Relaxed structures from a DFT study of the aqueous cleavage of the Si-Ge bond of SiH(GeH3)2-GeH3 (a cluster model of SiGe) by HF; 3 further explicit waters

They can include metastable forms and fragments. Learned potentials proposed many of the starting structures.

The reactants' complex (1 F, 3 Ge, 17 H, 3 O and 1 Si atoms, singlet), relaxed in B3LYP-D4 in a continuum of water:
25
pbc="F F F"
Ge 1.08 1.746 2.506
Si -0.631 2.05 0.864
Ge -2.485 0.63 1.381
Ge 0.272 1.619 -1.31
F 0.571 -2.197 -3.177
O 0.574 -2.026 0.614
O 2.251 -2.321 -1.444
O -1.421 -1.731 -1.271
H 2.315 2.625 2.212
H 1.539 0.271 2.507
H 0.573 2.083 3.925
H -1.1 3.464 0.904
H -3.331 1.242 2.519
H -3.4 0.441 0.152
H -2.003 -0.759 1.84
H -0.838 1.267 -2.323
H 1.018 2.867 -1.83
H 1.275 0.451 -1.264
H 1.311 -2.242 -2.471
H 0.733 -1.227 1.14
H -0.212 -1.823 0.05
H 1.716 -2.188 -0.607
H 2.848 -1.557 -1.496
H -0.834 -1.835 -2.047
H -1.819 -0.853 -1.375

The products' complex (1 F, 3 Ge, 17 H, 3 O and 1 Si atoms, singlet), relaxed in B3LYP-D4 in a continuum of water:
25
pbc="F F F"
Ge 2.074 -0.068 -1.388
Si 0.519 -1.762 -0.725
Ge -1.637 -1.124 0.096
Ge -1.425 2.149 -2.329
F 0.165 -2.557 -2.148
O 1.17 -0.643 1.645
O -0.204 -1.995 3.638
O 0.57 2.023 1.67
H 1.629 1.339 -0.955
H 3.459 -0.346 -0.761
H 2.24 -0.066 -2.924
H 1.152 -2.834 0.078
H -2.681 -1.259 -1.034
H -1.665 0.327 0.604
H -2.079 -2.05 1.25
H -0.827 2.762 -1.051
H -2.955 2.068 -2.19
H -0.855 0.739 -2.543
H 0.976 0.328 1.68
H 2.125 -0.72 1.791
H -1.035 -2.258 3.214
H 0.281 -1.51 2.93
H -1.065 3.037 -3.534
H -0.209 2.199 2.221
H 0.277 2.221 0.765

An intermediate (1 F, 3 Ge, 17 H, 3 O and 1 Si atoms, singlet), relaxed in B3LYP-D4 in a continuum of water:
25
pbc="F F F"
Ge -1.796 -1.324 0.002
Si 0.584 -1.559 0.175
Ge 0.739 -2.232 -2.27
Ge 2.097 0.264 -0.187
F 0.519 -1.145 2.014
O -0.774 0.93 2.862
O -0.266 2.82 1.365
O -0.969 2.301 -1.04
H -2.441 -2.648 -0.477
H -2.545 -0.899 1.29
H -2.17 -0.279 -1.084
H 1.137 -2.883 0.574
H 2.194 -2.468 -2.803
H 0.031 -3.581 -2.639
H 0.154 -1.245 -3.337
H 2.227 1.284 0.973
H 1.722 1.069 -1.456
H 3.524 -0.284 -0.448
H -1.713 0.696 2.782
H -0.275 0.121 2.552
H -0.498 1.977 2.012
H 0.704 2.913 1.355
H -0.551 2.597 0.398
H -0.159 2.106 -1.543
H -1.475 1.469 -1.068

An intermediate (1 F, 3 Ge, 17 H, 3 O and 1 Si atoms, singlet), relaxed in B3LYP-D4 in a continuum of water:
25
pbc="F F F"
Ge 1.903 0.233 -2.521
Si 2.188 1.503 -0.512
Ge 0.191 1.953 0.734
Ge 1.127 -1.929 0.874
F 2.674 3.009 -1.04
O -2.052 -1.81 0.761
O -2.632 -0.123 2.641
O -2.381 -0.706 -1.563
H 1.994 1.152 -3.762
H 0.524 -0.456 -2.543
H 2.983 -0.86 -2.654
H 3.34 1.08 0.319
H -1.048 1.443 -0.028
H 0.206 1.284 2.124
H 0.029 3.477 0.936
H 1.609 -0.56 0.179
H 2.126 -2.86 0.059
H 2.047 -1.763 2.16
H -3.406 0.428 2.435
H -1.009 -1.942 0.838
H -1.548 -0.816 -2.052
H -2.305 -1.133 1.484
H -1.894 0.505 2.719
H -2.204 -1.366 -0.147
H -2.462 0.255 -1.441
